Relaxed crystal structures

SrGdSiN3 (Cmce), relaxed in r2SCAN:
{"group": "Cmce", "cell": {"a": 5.42, "b": 10.621, "c": 11.631}, "sites": [["Sr", "8f", 0, 0.4547, 0.3541], ["Gd", "8f", 0, 0.1445, 0.4241], ["Si", "8f", 0, 0.2655, 0.1633], ["N", "8e", 0.25, 0.2266, 0.25], ["N", "8f", 0, 0.426, 0.1248], ["N", "8f", 0, 0.1693, 0.0436]]}

Rb2NaGdH6 (Fm-3m), relaxed in r2SCAN:
{"group": "Fm-3m", "cell": {"a": 9.09}, "sites": [["Rb", "8c", 0.25, 0.25, 0.25], ["Na", "4b", 0.5, 0.5, 0.5], ["Gd", "4a", 0, 0, 0], ["H", "24e", 0.2421, 0, 0]]}

Gd2NH3 (Pn-3m), relaxed in r2SCAN:
{"group": "Pn-3m", "origin": 2, "cell": {"a": 5.369}, "sites": [["Gd", "4b", 0, 0, 0], ["N", "2a", 0.25, 0.25, 0.25], ["H", "6d", 0.25, 0.75, 0.75]]}

Li2ScSiN3 (C2/m), no spin, relaxed in r2SCAN:
{"group": "C2/m", "cell": {"a": 5.881, "b": 9.249, "c": 5.249, "beta": 95.94}, "sites": [["Sc", "4g", 0, 0.3107, 0], ["Li", "8j", 0.652, 0.3417, 0.6387], ["Si", "4i", 0.6764, 0, 0.651], ["N", "4i", 0.3825, 0, 0.7009], ["N", "8j", 0.7999, 0.1596, 0.761]]}

Gd6Al9SiO23N (C2), relaxed in r2SCAN:
{"group": "C2", "cell": {"a": 12.048, "b": 17.151, "c": 10.456, "beta": 124.99}, "sites": [["Gd", "2a", 0, -0.0008, 0], ["Gd", "2a", 0, 0.5, 0], ["Gd", "2b", 0, 0.7516, 0.5], ["Gd", "2b", 0, 0.2481, 0.5], ["Gd", "4c", 0.9425, 0.9406, 0.6323], ["Gd", "4c", 0.3119, 0.0641, 0.3755], ["Gd", "4c", 0.56, 0.8117, 0.8716], ["Gd", "4c", 0.1897, 0.6885, 0.1277], ["Si", "4c", 0.2447, 0.0004, -0.0049], ["Al", "4c", 0.2489, 0.2494, 0.4989], ["Al", "4c", 0.8108, 0.062, 0.3732], ["Al", "4c", 0.4363, 0.938, 0.6238], ["Al", "4c", 0.6884, 0.6887, 0.1245], ["Al", "4c", 0.0618, 0.8124, 0.8754], ["Al", "4c", 0.7478, 0.8739, 0.749], ["Al", "4c", 0.5001, 0.125, 0.2522], ["Al", "4c", 0.7473, 0.3751, 0.7458], ["Al", "4c", -0.0029, 0.123, 0.2468], ["N", "4c", 0.0868, 0.0248, 0.8519], ["O", "4c", 0.2402, 0.9735, 0.1465], ["O", "4c", 0.3627, 0.0702, 0.0538], ["O", "4c", 0.313, 0.9289, 0.9509], ["O", "4c", 0.7316, 0.7757, 0.6507], ["O", "4c", 0.935, 0.8819, 0.8306], ["O", "4c", 0.5594, 0.8661, 0.6682], ["O", "4c", 0.7084, 0.9344, 0.573], ["O", "4c", 0.7904, 0.8168, 0.9302], ["O", "4c", 0.6302, 0.1747, 0.4466], ["O", "4c", 0.3611, 0.1662, 0.2678], ["O", "4c", 0.6364, 0.0841, 0.2277], ["O", "4c", 0.5107, 0.0355, 0.3675], ["O", "4c", 0.4878, 0.2135, 0.1312], ["O", "4c", 0.6845, 0.3245, 0.5537], ["O", "4c", 0.5933, 0.335, 0.7336], ["O", "4c", 0.9066, 0.4163, 0.7689], ["O", "4c", 0.644, 0.4643, 0.6304], ["O", "4c", 0.8565, 0.2871, 0.8685], ["O", "4c", 0.0806, 0.2236, 0.3474], ["O", "4c", 0.1097, 0.1174, 0.1693], ["O", "4c", 0.8911, 0.1351, 0.3335], ["O", "4c", 0.1425, 0.0681, 0.4327], ["O", "4c", 0.8591, 0.1856, 0.0701]]}

Gd8Y4Al17Si3O45N3 (P1), relaxed in r2SCAN:
{"group": "P1", "cell": {"a": 10.411, "b": 10.443, "c": 10.458, "alpha": 109.66, "beta": 109.42, "gamma": 109.13}, "sites": [["Gd", "1a", 0, 0.9992, 0.0008], ["Gd", "1a", 0.0039, 0.5054, 0.4982], ["Gd", "1a", 0.5007, 0.7537, 0.2465], ["Gd", "1a", 0.5025, 0.2518, 0.7497], ["Gd", "1a", 0.8748, 0.378, 0.7469], ["Gd", "1a", 0.1318, 0.2589, 0.6304], ["Gd", "1a", 0.1309, 0.8826, 0.5005], ["Gd", "1a", 0.8752, 0.5005, 0.1157], ["Y", "1a", 0.6402, 0.8886, 0.0018], ["Y", "1a", 0.3718, 1.0018, 0.1138], ["Y", "1a", 0.3783, 0.3796, 0.2454], ["Y", "1a", 0.6271, 0.756, 0.6232], ["Si", "1a", 0.9989, 0.25, 0.2426], ["Si", "1a", 0.0078, 0.761, 0.752], ["Si", "1a", 0.8777, 0.8781, 0.2421], ["Al", "1a", 0.5033, 0.5032, 0.9982], ["Al", "1a", 0.5035, 0.0047, 0.4987], ["Al", "1a", 0.3783, 0.8773, 0.749], ["Al", "1a", 0.6312, 0.2554, 0.1266], ["Al", "1a", 0.6266, 0.3801, 0.4969], ["Al", "1a", 0.3789, 0.5049, 0.6221], ["Al", "1a", 0.1288, 0.3817, 0.9985], ["Al", "1a", 0.8771, 0.0034, 0.6212], ["Al", "1a", 0.1277, 0.7564, 0.1237], ["Al", "1a", 0.753, 0.6294, 0.8757], ["Al", "1a", 0.2552, 0.1312, 0.3737], ["Al", "1a", 0.256, 0.6295, 0.3739], ["Al", "1a", 0.7476, 0.6295, 0.3735], ["Al", "1a", 0.7512, 0.1293, 0.3726], ["Al", "1a", 0.2598, 0.635, 0.8771], ["Al", "1a", 0.2503, 0.1247, 0.8745], ["Al", "1a", 0.7558, 0.1282, 0.8773], ["N", "1a", 0.8547, 0.1181, 0.0612], ["N", "1a", 0.1524, 0.9419, 0.8876], ["N", "1a", 0.8372, 0.8249, 0.0583], ["O", "1a", 0.1514, 0.2193, 0.2655], ["O", "1a", 0.8538, 0.7359, 0.7788], ["O", "1a", 0.0582, 0.4384, 0.2912], ["O", "1a", 0.9493, 0.7135, 0.5628], ["O", "1a", 0.9554, 0.2474, 0.3836], ["O", "1a", 0.0529, 0.6211, 0.7549], ["O", "1a", 0.6536, 0.5072, 0.9534], ["O", "1a", 0.3496, 0.0475, 0.489], ["O", "1a", 0.1793, 0.9544, 0.1826], ["O", "1a", 0.6696, 0.4296, 0.6911], ["O", "1a", 0.3302, 0.3075, 0.5696], ["O", "1a", 0.5749, 0.6469, 0.7699], ["O", "1a", 0.4305, 0.2315, 0.3537], ["O", "1a", 0.9355, 0.6083, 0.9684], ["O", "1a", 0.0611, 0.0227, 0.3813], ["O", "1a", 0.4497, 0.8096, 0.455], ["O", "1a", 0.5543, 0.5468, 0.193], ["O", "1a", 0.2723, 0.5318, 0.1941], ["O", "1a", 0.7319, 0.8083, 0.4719], ["O", "1a", 0.2316, 0.7254, 0.5516], ["O", "1a", 0.7764, 0.4556, 0.2766], ["O", "1a", 0.3725, 0.55, 0.4719], ["O", "1a", 0.6328, 0.5294, 0.4508], ["O", "1a", 0.133, 0.7066, 0.2729], ["O", "1a", 0.8674, 0.7405, 0.2948], ["O", "1a", 0.5576, 0.0123, 0.3569], ["O", "1a", 0.4531, 0.6473, 0.9914], ["O", "1a", 0.7488, 0.9342, 0.2635], ["O", "1a", 0.2714, 0.7485, 0.071], ["O", "1a", 0.7722, 0.3288, 0.4879], ["O", "1a", 0.2355, 0.5155, 0.676], ["O", "1a", 0.6341, 0.1104, 0.1784], ["O", "1a", 0.3763, 0.8276, 0.894], ["O", "1a", 0.8714, 0.1487, 0.569], ["O", "1a", 0.1366, 0.4366, 0.8557], ["O", "1a", 0.3503, 0.3089, 0.8558], ["O", "1a", 0.6547, 0.1464, 0.6932], ["O", "1a", 0.1759, 0.2338, 0.9934], ["O", "1a", 0.8318, 0.009, 0.7703], ["O", "1a", 0.3369, 0.0302, 0.7541], ["O", "1a", 0.6684, 0.2464, 0.9712], ["O", "1a", 0.4366, 0.2143, 0.0754], ["O", "1a", 0.572, 0.9269, 0.7883], ["O", "1a", 0.0729, 0.0487, 0.6714], ["O", "1a", 0.933, 0.3301, 0.9528]]}

Gd12Al17Si3O45N3 (P1), relaxed in r2SCAN:
{"group": "P1", "cell": {"a": 10.44, "b": 10.469, "c": 10.483, "alpha": 109.7, "beta": 109.4, "gamma": 109.12}, "sites": [["Gd", "1a", 0, 0.9992, 0.0008], ["Gd", "1a", 0.0038, 0.5054, 0.4981], ["Gd", "1a", 0.5004, 0.7534, 0.2462], ["Gd", "1a", 0.5024, 0.2517, 0.7496], ["Gd", "1a", 0.8746, 0.378, 0.7468], ["Gd", "1a", 0.1316, 0.2588, 0.6302], ["Gd", "1a", 0.1308, 0.8825, 0.5003], ["Gd", "1a", 0.875, 0.5006, 0.1156], ["Gd", "1a", 0.6402, 0.8886, 0.002], ["Gd", "1a", 0.3716, 0.0016, 0.1137], ["Gd", "1a", 0.3776, 0.3792, 0.245], ["Gd", "1a", 0.6274, 0.7562, 0.6234], ["Si", "1a", 0.9988, 0.25, 0.2425], ["Si", "1a", 0.0077, 0.761, 0.7518], ["Si", "1a", 0.8785, 0.8781, 0.2429], ["Al", "1a", 0.503, 0.503, 0.9979], ["Al", "1a", 0.5035, 0.0048, 0.4985], ["Al", "1a", 0.3772, 0.8771, 0.7478], ["Al", "1a", 0.6321, 0.2565, 0.1266], ["Al", "1a", 0.6274, 0.3801, 0.4977], ["Al", "1a", 0.3777, 0.5039, 0.622], ["Al", "1a", 0.1276, 0.3817, 0.9974], ["Al", "1a", 0.8779, 0.0043, 0.6209], ["Al", "1a", 0.1267, 0.7555, 0.1237], ["Al", "1a", 0.7531, 0.6286, 0.8762], ["Al", "1a", 0.2547, 0.1305, 0.3743], ["Al", "1a", 0.2545, 0.6294, 0.3731], ["Al", "1a", 0.7487, 0.6301, 0.3734], ["Al", "1a", 0.7524, 0.13, 0.3737], ["Al", "1a", 0.2582, 0.6336, 0.8762], ["Al", "1a", 0.2495, 0.1247, 0.8728], ["Al", "1a", 0.7563, 0.1296, 0.8772], ["N", "1a", 0.856, 0.1191, 0.0606], ["N", "1a", 0.151, 0.9425, 0.8864], ["N", "1a", 0.8383, 0.8244, 0.0593], ["O", "1a", 0.15, 0.2176, 0.2654], ["O", "1a", 0.855, 0.736, 0.7805], ["O", "1a", 0.0577, 0.438, 0.291], ["O", "1a", 0.9495, 0.7135, 0.563], ["O", "1a", 0.9555, 0.2475, 0.3832], ["O", "1a", 0.0525, 0.6212, 0.7547], ["O", "1a", 0.6533, 0.5068, 0.9535], ["O", "1a", 0.3497, 0.0473, 0.4893], ["O", "1a", 0.1776, 0.9533, 0.1831], ["O", "1a", 0.6701, 0.4297, 0.6916], ["O", "1a", 0.3295, 0.3069, 0.5694], ["O", "1a", 0.5736, 0.6439, 0.77], ["O", "1a", 0.4314, 0.2312, 0.3565], ["O", "1a", 0.9349, 0.6077, 0.9685], ["O", "1a", 0.0614, 0.0226, 0.3818], ["O", "1a", 0.4476, 0.809, 0.4527], ["O", "1a", 0.5562, 0.5489, 0.1934], ["O", "1a", 0.2702, 0.5323, 0.1928], ["O", "1a", 0.7335, 0.8093, 0.4712], ["O", "1a", 0.2309, 0.7254, 0.5509], ["O", "1a", 0.7769, 0.4562, 0.2765], ["O", "1a", 0.3697, 0.5495, 0.4721], ["O", "1a", 0.6352, 0.5291, 0.4511], ["O", "1a", 0.1318, 0.7061, 0.2726], ["O", "1a", 0.8684, 0.7406, 0.2951], ["O", "1a", 0.5596, 0.012, 0.358], ["O", "1a", 0.4506, 0.6456, 0.9911], ["O", "1a", 0.7507, 0.9348, 0.2656], ["O", "1a", 0.2693, 0.7459, 0.0702], ["O", "1a", 0.7728, 0.3289, 0.4887], ["O", "1a", 0.2345, 0.5145, 0.6755], ["O", "1a", 0.6371, 0.1137, 0.1807], ["O", "1a", 0.3728, 0.825, 0.8906], ["O", "1a", 0.8723, 0.1496, 0.5694], ["O", "1a", 0.1353, 0.4359, 0.8545], ["O", "1a", 0.3503, 0.3091, 0.8552], ["O", "1a", 0.6544, 0.1467, 0.6927], ["O", "1a", 0.174, 0.2332, 0.9903], ["O", "1a", 0.8334, 0.0118, 0.7706], ["O", "1a", 0.3361, 0.0301, 0.7535], ["O", "1a", 0.6691, 0.247, 0.9713], ["O", "1a", 0.4373, 0.215, 0.073], ["O", "1a", 0.571, 0.9291, 0.7875], ["O", "1a", 0.073, 0.0488, 0.6705], ["O", "1a", 0.9326, 0.3307, 0.9524]]}

Rb2NaGdH6 (Fm-3m), relaxed in HSE06:
{"group": "Fm-3m", "cell": {"a": 9.125}, "sites": [["Rb", "8c", 0.25, 0.25, 0.25], ["Na", "4b", 0.5, 0.5, 0.5], ["Gd", "4a", 0, 0, 0], ["H", "24e", 0.242, 0, 0]]}
